Relaxed structures: ZnS0.6875Te0.3125/ZnSe on GaAs(001)

Each layer is strained to the substrate's lattice, and an alloy is one quasirandom cell.

A superlattice of the two layers (S18Se24Te6Zn48), relaxed in r2SCAN:
96
Lattice="7.9917 0 0 0 7.9917 0 0 0 33.4887" pbc="T T T"
Zn 0.15 0.001 0.713
Zn 3.863 7.98 0.704
Zn 0.021 3.997 0.886
Zn 4.006 3.996 0.877
S 2.013 7.984 2.122
S 2.016 4.005 2.177
S 5.998 4.003 2.192
Te 5.997 7.982 2.155
Zn 2.011 1.975 3.419
Zn 2.026 6.019 3.458
Zn 5.987 2.13 3.597
Zn 5.986 5.86 3.63
S 0.061 1.993 4.759
S 3.942 1.991 4.791
S 0.063 6.004 4.788
S 3.947 5.996 4.853
Zn 0.154 3.988 5.994
Zn 0.023 0.015 6.087
Zn 3.975 0.032 6.144
Zn 3.842 3.962 6.067
S 1.97 0.029 7.442
S 6.027 0.057 7.418
S 1.965 3.954 7.441
Te 6.023 3.973 7.469
Zn 1.982 5.971 8.65
Zn 1.864 2.01 8.807
Zn 6.001 6.193 8.816
Zn 6.151 1.844 8.979
S 0.065 1.997 10.365
Te 3.952 1.986 10.364
Te 0.052 5.992 10.367
Te 3.943 5.974 10.358
Zn 0.192 0.147 11.799
Zn 0.018 3.853 11.883
Zn 4.016 3.972 12.036
Zn 3.781 7.975 11.956
Te 6.018 0.018 13.256
S 1.975 3.964 13.265
S 6.037 3.959 13.27
S 1.944 0.025 13.351
Zn 1.98 2.028 14.625
Zn 1.962 5.96 14.57
Zn 5.982 2.131 14.733
Zn 6.025 5.847 14.672
S 3.956 2.032 15.938
S 0.026 5.948 15.937
S 3.967 5.953 15.875
S 0.015 2.022 15.955
Zn 3.982 7.969 17.144
Zn 0.026 3.988 17.248
Zn 3.961 4.013 17.226
Zn 7.985 7.977 17.181
Se 5.982 3.997 18.626
Se 1.998 7.982 18.6
Se 5.974 7.983 18.59
Se 2 3.998 18.675
Zn 1.998 1.972 20.045
Zn 5.977 1.985 20.028
Zn 5.98 6 20.037
Zn 1.99 6.013 20.056
Se 3.992 1.992 21.469
Se 7.979 1.993 21.454
Se 3.99 6 21.472
Se 7.977 6.001 21.466
Zn 3.99 0.002 22.896
Zn 7.982 0.007 22.888
Zn 3.989 3.996 22.888
Zn 7.983 3.993 22.881
Se 1.989 0.006 24.313
Se 5.989 0.006 24.311
Se 1.989 3.999 24.312
Se 5.989 3.999 24.312
Zn 1.995 2.003 25.74
Zn 5.991 1.999 25.734
Zn 1.993 6 25.737
Zn 5.993 6.003 25.732
Se 3.998 1.997 27.162
Se 7.985 1.995 27.16
Se 3.998 6.007 27.157
Se 7.985 6.006 27.161
Zn 0 0.006 28.6
Zn 4.001 0.004 28.6
Zn 4.018 4.005 28.57
Zn 7.972 4 28.57
Se 2.001 0 30.026
Se 5.998 0.003 30.039
Se 1.999 3.995 29.954
Se 5.996 3.998 30.018
Zn 2.007 2.035 31.408
Zn 2.001 5.952 31.407
Zn 5.995 2.008 31.463
Zn 6.004 5.99 31.461
Se 3.978 5.946 32.848
Se 0.032 2.043 32.864
Se 3.977 2.036 32.86
Se 0.032 5.951 32.858
